Relaxed surfaces of GaAlSiCdAs4 (I-4)

Miller indices refer to the conventional cell with roughly a = 5.7 Å, c = 11.4 Å. A slab's termination, or an adsorbate's site, needn't be the most stable one. Unless it was free, the lattice is the bulk crystal's, which may come from another functional.

A (102) slab (6 Al, 24 As, 6 Cd, 6 Ga and 6 Si atoms), relaxed in r2SCAN with the first 16 atoms held:
48
Lattice="5.7066 0 0 0 16.2032 0 0 0 24.7002" pbc="T T F"
As 1.543 16.18 11.241
Al 2.853 2.041 11.302
Ga 2.853 6.092 11.302
As 1.31 8.056 11.263
Cd 2.853 10.143 11.302
As 1.411 12.3 11.269
Si 2.853 14.193 11.302
As 1.442 4.034 11.434
Cd 0 0.031 13.327
As 4.264 2.189 13.294
Si 0 4.082 13.327
As 4.397 6.068 13.266
Al 0 8.133 13.327
Ga 0 12.184 13.327
As 4.163 14.148 13.288
As 4.296 10.126 13.459
As 1.6 4.004 6.844
As 1.236 12.015 6.999
As 1.109 0.321 7.053
As 1.182 8.065 7.229
Cd 2.389 14.273 7.563
Al 2.501 6.08 7.72
Si 2.422 2.066 7.767
Ga 2.468 10.121 7.795
Cd 0.134 4.049 9.115
As 4.44 10.103 9.225
Al 0.103 12.174 9.155
As 4.212 1.993 9.265
As 4.309 6.177 9.283
Si 5.697 8.104 9.274
Ga 5.701 16.157 9.26
As 4.284 14.134 9.363
Ga 2.836 2.129 15.335
As 1.36 4.096 15.273
As 1.466 8.229 15.294
As 1.526 12.143 15.328
Si 2.861 10.17 15.393
Al 2.901 14.171 15.411
As 1.526 0.032 15.478
Cd 3.05 6.134 15.58
Si 5.329 0.114 16.737
Al 5.33 4.127 16.941
Ga 5.302 8.119 16.922
Cd 5.282 12.112 17.042
As 4.177 2.023 17.451
As 3.842 9.994 17.523
As 4.2 14.478 17.486
As 4.394 6.101 17.892

A (100) slab (8 Al, 32 As, 8 Cd, 8 Ga and 8 Si atoms), relaxed in r2SCAN:
64
Lattice="11.4133 0 0 0 11.5013 0 0 0 25.7616" pbc="T T F"
As 4.758 2.151 7.246
As 10.464 2.151 7.246
As 0.73 4.024 7.304
As 6.437 4.024 7.304
Al 2.776 3.058 8.539
Al 8.483 3.058 8.539
Cd 3.663 7.571 8.647
Cd 9.369 7.571 8.647
Si 5.474 5.687 8.807
Si 11.181 5.687 8.807
Ga 5.396 0.61 9.014
Ga 11.103 0.61 9.014
As 4.23 10.112 9.941
As 9.937 10.112 9.941
As 1.731 1.365 10.007
As 7.438 1.365 10.007
As 1.366 7.079 9.971
As 7.073 7.079 9.971
As 4.055 4.376 10.149
As 9.762 4.376 10.149
Al 0.043 8.673 11.335
Al 5.749 8.673 11.335
Cd 0.02 2.834 11.413
Cd 5.727 2.834 11.413
Si 2.91 11.436 11.456
Si 8.617 11.436 11.456
Ga 2.753 5.808 11.591
Ga 8.46 5.808 11.591
As 1.454 10.102 12.721
As 7.161 10.102 12.721
As 4.417 7.136 12.845
As 10.124 7.136 12.845
As 4.143 1.385 12.917
As 9.85 1.385 12.917
As 1.399 4.352 13.041
As 7.106 4.352 13.041
Ga 0.1 0.057 14.17
Ga 5.807 0.057 14.17
Si 5.65 5.685 14.306
Si 11.357 5.685 14.306
Cd 2.833 8.585 14.348
Cd 8.54 8.585 14.348
Al 2.811 2.922 14.426
Al 8.517 2.922 14.426
As 4.505 10.127 15.612
As 10.212 10.127 15.612
As 1.487 1.329 15.791
As 7.194 1.329 15.791
As 4.329 4.362 15.82
As 10.036 4.362 15.82
As 1.122 7.115 15.754
As 6.829 7.115 15.754
Ga 3.164 6.361 16.747
Ga 8.871 6.361 16.747
Si 3.086 11.437 16.955
Si 8.792 11.437 16.955
Cd 4.897 1.821 17.114
Cd 10.604 1.821 17.114
Al 0.077 8.808 17.223
Al 5.784 8.808 17.223
As 3.802 7.902 18.515
As 9.509 7.902 18.515
As 2.123 9.775 18.458
As 7.83 9.775 18.458

A (110) slab (3 Al, 12 As, 3 Cd, 3 Ga and 3 Si atoms), relaxed in r2SCAN with the first 8 atoms held:
24
Lattice="7.0252 0 0 -2.3896 6.6063 0 0 0 24.633" pbc="T T F"
As 3.491 2.595 11.225
Cd 3.513 0 11.297
Al -1.195 3.303 11.297
As -1.324 5.744 11.368
As -0.001 2.378 13.22
Si 0 0 13.314
Ga 2.318 3.303 13.314
As 2.399 5.798 13.408
As -1.406 6.064 7.006
As 3.208 2.52 7.24
Cd 5.569 3.569 7.615
Al 3.105 0.172 7.774
Si 2.327 3.287 9.246
As 2.354 5.676 9.16
Ga -2.33 6.584 9.197
As 0.087 2.474 9.382
As -1.196 5.853 15.227
As 3.439 2.451 15.392
Al 1.146 6.593 15.392
Cd -1.059 3.236 15.48
Ga 6.74 0.252 16.865
Si 1.958 3.452 16.857
As 2.189 5.725 17.512
As 0.09 2.492 17.84

A (121) slab (5 Al, 20 As, 5 Cd, 5 Ga and 5 Si atoms), relaxed in r2SCAN with the first 14 atoms held:
40
Lattice="7.0252 0 0 -0.0718 10.6995 0 0 0 26.4158" pbc="T T F"
Cd 1.123 8.401 11.128
As 2.237 2.235 11.36
Si 0 1.522 11.751
As 1.145 6.025 12.173
Al 5.83 5.342 12.374
As 6.954 10.054 12.735
Ga 4.636 9.162 12.997
As 5.96 3.054 13.229
Cd 3.513 2.283 13.62
As 4.555 6.816 13.851
Si 2.318 6.103 14.243
As 3.463 10.606 14.664
Al 1.123 9.923 14.866
As 2.319 3.935 15.227
As 3.221 8.339 7.359
As 2.533 0.021 7.629
As 1.614 4.527 8.041
Al 1.399 6.882 8.05
Ga 0.291 10.549 8.661
Cd 6.262 4.071 8.849
As 6.646 8.271 8.823
Si 4.418 7.752 9.375
As 5.879 1.525 9.64
Al 3.495 0.706 9.821
As 4.556 5.493 10.203
Ga 2.236 4.573 10.441
As 3.547 9.258 10.902
Ga -0.013 3.002 15.454
As 1.176 7.619 15.659
Cd 5.665 7.095 16.258
As 6.87 0.649 16.362
Si 4.506 10.695 16.801
As 5.869 4.6 17.014
Al 3.591 3.716 17.424
Ga 2.707 7.427 17.557
As 4.648 8.706 18.089
Cd 1.304 1.486 18.334
As 3.859 1.506 18.447
Si 0.622 4.041 18.433
As 2.405 5.401 18.929
